Relaxed crystal structures

NiCoO2 (R-3m), relaxed in HSE06:
{"group": "R-3m", "cell": {"a": 2.981, "c": 14.562}, "sites": [["Co", "3a", 0, 0, 0], ["Ni", "3b", 0, 0, 0.5], ["O", "6c", 0, 0, 0.2486]]}
